Relaxed surfaces of CdZnSe2 (P-4m2)

Miller indices refer to the conventional cell with roughly a = 4.2 Å, c = 6.0 Å. A slab's termination, or an adsorbate's site, needn't be the most stable one. Unless it was free, the lattice is the bulk crystal's, which may come from another functional.

A (112) slab with CO added as an adsorbate (CCd4OSe8Zn4), relaxed in r2SCAN+rVV10 with the first 8 atoms held:
18
Lattice="5.8333 0 0 0 8.3246 0 0 0 20.8215" pbc="T T F"
Se 4.568 2.055 5.743
Se 4.265 6.472 5.937
Cd 5.54 4.314 6.537
Zn 5.541 0.052 6.615
Cd 3.052 2.168 7.866
Zn 3.037 6.371 8.018
Se 1.548 0.018 8.151
Se 1.613 4.363 8.284
Se 4.531 6.31 10.049
Se 4.447 2.332 10.155
Zn 0.123 4.277 10.293
Cd 0.139 0.206 10.435
Cd 2.603 6.372 11.772
Zn 2.804 2.315 11.935
Se 1.343 4.203 12.383
Se 1.614 0.292 12.588
C 4.089 2.398 13.719
O 4.542 2.347 14.747
